Relaxed structures: Fm-3m CaF2(111) on Pbcn AlTaO4(010)

5 cells of CaF2(111) on 3 of AlTaO4(010), with [1-21] along [10-1]; the film is strained by +3.6% and −3.7% in the plane and +0.4% along its normal. The learned potential PET-MAD placed the film on the substrate, for up to three pairs of terminations. DFT then relaxed up to 6 Å on each side of the interface, with the rest of the substrate held and the rest of the film rigid, and the same atoms of each slab alone.

The interface (24 Al, 30 Ca, 60 F, 96 O and 24 Ta atoms), relaxed in r2SCAN+rVV10:
234
Lattice="4.4625 4.7488 0 -8.925 4.7488 0 0 0 53.76" pbc="T T F"
O -1.179 2.503 6.621
O -7.744 4.622 6.62
O -3.282 4.622 6.62
O 1.18 4.622 6.62
O -5.641 7.251 6.621
O -1.179 7.251 6.621
Al 0 1.188 6.982
Al -4.462 5.936 6.982
Al 0 5.936 6.982
Ta -6.694 3.562 7.802
Ta -2.231 3.562 7.802
Ta 2.231 3.562 7.802
O -3.498 2.085 8.161
O 0.964 2.085 8.161
O -5.427 5.04 8.162
O -0.965 5.04 8.162
O 3.498 5.04 8.162
O -3.498 6.834 8.161
O -1.238 2.721 9.54
O -7.687 4.404 9.541
O -3.224 4.404 9.541
O 1.238 4.404 9.541
O -5.701 7.47 9.54
O -1.238 7.47 9.54
Ta -0.001 1.187 9.842
Ta -4.463 5.936 9.842
Ta -0.001 5.936 9.842
Al -6.694 3.561 10.908
Al -2.232 3.561 10.908
Al 2.231 3.561 10.908
O -3.273 2.017 11.047
O 1.19 2.018 11.047
O -5.65 5.104 11.048
O -1.188 5.104 11.048
O 3.275 5.104 11.048
O -3.273 6.766 11.047
O -1.193 2.737 12.326
O -7.732 4.386 12.326
O -3.27 4.386 12.326
O 1.193 4.386 12.326
O -5.655 7.486 12.326
O -1.193 7.486 12.326
Al -2.231 1.187 12.413
Al -6.694 5.936 12.413
Al -2.231 5.936 12.413
Ta -4.463 3.562 13.577
Ta 0 3.562 13.577
Ta -4.463 8.31 13.577
O -3.242 1.987 13.791
O 1.221 1.987 13.791
O -5.683 5.136 13.791
O -1.221 5.136 13.791
O 3.242 5.136 13.791
O -3.242 6.736 13.791
O -1.01 2.762 15.204
O -7.915 4.362 15.204
O -3.452 4.362 15.204
O 1.01 4.362 15.204
O -5.473 7.51 15.204
O -1.01 7.51 15.204
Ta -2.231 1.187 15.418
Ta -6.694 5.936 15.418
Ta -2.231 5.936 15.418
Al -4.463 3.562 16.582
Al 0 3.562 16.582
Al -4.463 8.31 16.582
O -3.424 2.011 16.67
O 1.039 2.011 16.67
O -5.501 5.112 16.67
O -1.039 5.112 16.67
O 3.424 5.112 16.67
O -3.424 6.76 16.67
Al 0 1.187 18.043
O -1.039 2.737 17.955
O -7.886 4.386 17.955
O -3.424 4.386 17.955
O 1.039 4.386 17.955
Al -4.463 5.936 18.043
Al 0 5.936 18.043
O -5.501 7.486 17.955
O -1.039 7.486 17.955
Ta -6.694 3.562 19.207
Ta -2.231 3.562 19.207
Ta 2.231 3.562 19.207
O -3.452 1.987 19.421
O 1.01 1.987 19.421
O -5.473 5.136 19.421
O -1.01 5.136 19.421
O 3.452 5.136 19.421
O -3.452 6.736 19.421
O -1.221 2.762 20.834
O -7.704 4.362 20.834
O -3.242 4.362 20.834
O 1.221 4.362 20.834
O -5.683 7.51 20.834
O -1.221 7.51 20.834
Ta 0 1.187 21.048
Ta -4.463 5.936 21.048
Ta 0 5.936 21.048
Al -6.694 3.562 22.212
Al -2.231 3.562 22.212
Al 2.231 3.562 22.212
O -3.27 2.011 22.299
O 1.193 2.011 22.299
O -5.655 5.112 22.299
O -1.193 5.112 22.299
O 3.27 5.112 22.299
O -3.27 6.76 22.299
O -1.179 2.739 23.579
O -7.729 4.39 23.577
O -3.284 4.379 23.575
O 1.188 4.4 23.585
O -5.653 7.491 23.575
O -1.199 7.469 23.586
Al -2.218 1.188 23.705
Al -6.687 5.939 23.681
Al -2.252 5.932 23.71
Ta -4.476 3.557 24.807
Ta 0.003 3.571 24.814
Ta -4.453 8.312 24.808
O -5.681 5.127 25.045
O -3.201 2.034 25.077
O 1.255 2.026 25.053
O -1.275 5.076 25.089
O 3.252 5.129 25.061
O -3.267 6.736 25.067
O -7.928 4.453 26.425
O 1.002 4.465 26.436
O -1.031 7.378 26.414
O -0.86 2.698 26.515
O -3.603 4.406 26.51
O -5.392 7.493 26.521
Ta -6.67 5.992 26.712
Ta -2.2 1.251 26.763
Ta -2.274 5.844 26.788
Al -4.64 3.459 27.718
Al 0.15 3.628 27.745
Al -4.347 8.408 27.731
O -3.248 2.261 27.923
O 1.213 2.111 28.039
O -1.245 4.842 28.001
O -5.716 4.942 27.961
O 3.282 4.942 28.009
O -3.311 6.903 28.008
F 0.988 4.267 29.225
F -0.862 7.481 29.235
F -3.719 8.954 29.431
F -1.727 2.543 30.129
Ca -6.497 5.735 30.136
F -4.309 5.218 30.166
Ca 3.128 5.11 30.339
Ca -2.933 6.909 30.367
Ca -3.751 3.176 30.758
Ca -0.271 3.92 30.923
F -5.442 7.631 30.911
F 0.493 1.776 31.234
F -6.096 3.75 31.405
F -2.139 4.928 31.435
F 1.011 5.709 31.447
F 3.261 4.979 32.783
F -3.105 6.913 32.846
F -3.84 3.162 32.979
F -6.518 5.917 32.955
F -0.28 3.942 33.117
Ca -5.111 7.52 33.643
Ca 0.331 1.739 33.704
Ca -6.003 3.756 33.689
Ca -2.404 4.755 33.756
Ca 1.214 5.617 33.759
F -1.786 2.414 34.514
F 1.806 3.424 34.507
F -8.087 4.353 34.498
F -4.476 5.331 34.528
F -0.906 6.307 34.472
F 0.302 1.755 36.054
F -5.946 3.655 36.054
F -2.376 4.605 36.054
F 1.194 5.554 36.054
F -5.053 7.454 36.054
Ca -1.785 2.409 36.849
Ca 1.785 3.359 36.849
Ca -8.033 4.308 36.849
Ca -4.463 5.258 36.849
Ca -0.893 6.208 36.849
F -3.872 3.062 37.644
F -0.302 4.011 37.644
F 3.268 4.961 37.644
F -6.55 5.911 37.644
F -2.98 6.861 37.644
F -1.781 2.389 39.201
F 1.789 3.338 39.201
F -8.028 4.288 39.201
F -4.458 5.238 39.201
F -0.888 6.188 39.201
Ca -3.868 3.042 39.996
Ca -0.298 3.992 39.996
Ca 3.272 4.942 39.996
Ca -6.545 5.891 39.996
Ca -2.975 6.841 39.996
F 0.293 1.795 40.79
F -5.955 3.695 40.79
F -2.385 4.644 40.79
F 1.185 5.594 40.79
F -5.062 7.494 40.79
F -3.855 2.99 42.352
F -0.285 3.939 42.352
F 3.285 4.889 42.352
F -6.532 5.839 42.352
F -2.962 6.789 42.352
Ca 0.307 1.737 43.149
Ca -5.941 3.636 43.149
Ca -2.371 4.586 43.149
Ca 1.199 5.536 43.149
Ca -5.048 7.435 43.149
F -1.776 2.381 43.941
F 1.794 3.33 43.941
F -8.024 4.28 43.941
F -4.454 5.23 43.941
F -0.884 6.18 43.941
F 0.328 1.664 45.476
F -5.92 3.564 45.476
F -2.35 4.513 45.476
F 1.22 5.463 45.476
F -5.027 7.363 45.476
Ca -1.759 2.317 46.275
Ca 1.81 3.267 46.275
Ca -4.437 5.166 46.275
Ca -0.867 6.116 46.275
Ca -3.545 8.965 46.275
F -3.836 2.93 47.094
F -0.266 3.879 47.094
F 3.304 4.829 47.094
F -6.513 5.779 47.094
F -2.943 6.729 47.094

The strained slab of Fm-3m CaF2(111) alone (30 Ca and 60 F atoms), relaxed in r2SCAN+rVV10:
90
Lattice="4.4625 4.7488 0 -8.925 4.7488 0 0 0 30.72" pbc="T T F"
F -1.812 2.523 6.716
F 1.758 3.474 6.716
F -8.06 4.424 6.716
F -4.489 5.372 6.716
F -0.92 6.324 6.715
Ca -3.889 3.135 7.522
Ca -0.319 4.084 7.523
Ca 3.251 5.035 7.522
Ca -6.566 5.984 7.522
Ca -2.996 6.934 7.522
F 0.273 1.89 8.316
F -5.976 3.789 8.316
F -2.406 4.739 8.315
F 1.163 5.688 8.316
F -5.083 7.588 8.316
F -3.877 3.082 9.851
F -0.307 4.031 9.852
F 3.263 4.981 9.851
F -6.554 5.93 9.852
F -2.984 6.88 9.852
Ca 0.285 1.825 10.648
Ca -5.962 3.725 10.648
Ca -2.392 4.675 10.648
Ca 1.178 5.624 10.648
Ca -5.069 7.523 10.648
F -1.799 2.47 11.438
F 1.771 3.421 11.437
F -8.047 4.37 11.437
F -4.477 5.32 11.438
F -0.906 6.27 11.437
F 0.3 1.763 12.994
F -5.948 3.662 12.994
F -2.378 4.612 12.994
F 1.192 5.562 12.994
F -5.055 7.461 12.994
Ca -1.788 2.416 13.789
Ca 1.782 3.366 13.789
Ca -8.035 4.316 13.789
Ca -4.465 5.266 13.789
Ca -0.895 6.215 13.789
F -3.874 3.069 14.584
F -0.304 4.019 14.584
F 3.266 4.968 14.584
F -6.552 5.918 14.584
F -2.982 6.868 14.584
F -1.783 2.396 16.141
F 1.787 3.345 16.141
F -8.03 4.295 16.141
F -4.46 5.245 16.141
F -0.89 6.195 16.141
Ca -3.87 3.049 16.936
Ca -0.3 3.999 16.936
Ca 3.27 4.949 16.936
Ca -6.548 5.899 16.936
Ca -2.977 6.848 16.936
F 0.291 1.803 17.73
F -5.957 3.702 17.73
F -2.387 4.652 17.73
F 1.183 5.601 17.73
F -5.064 7.501 17.73
F -3.857 2.997 19.292
F -0.287 3.947 19.292
F 3.283 4.897 19.292
F -6.535 5.846 19.292
F -2.965 6.796 19.292
Ca 0.305 1.744 20.089
Ca -5.943 3.644 20.089
Ca -2.373 4.593 20.089
Ca 1.197 5.543 20.089
Ca -5.05 7.443 20.089
F -1.778 2.388 20.882
F 1.792 3.338 20.882
F -8.026 4.287 20.882
F -4.456 5.237 20.882
F -0.886 6.187 20.882
F 0.325 1.671 22.416
F -5.922 3.571 22.416
F -2.352 4.521 22.416
F 1.218 5.47 22.416
F -5.03 7.37 22.416
Ca -1.762 2.324 23.215
Ca 1.808 3.274 23.215
Ca -4.439 5.174 23.215
Ca -0.869 6.123 23.215
Ca -3.547 8.973 23.215
F -3.838 2.937 24.034
F -0.268 3.887 24.034
F 3.302 4.836 24.034
F -6.516 5.786 24.034
F -2.946 6.736 24.034
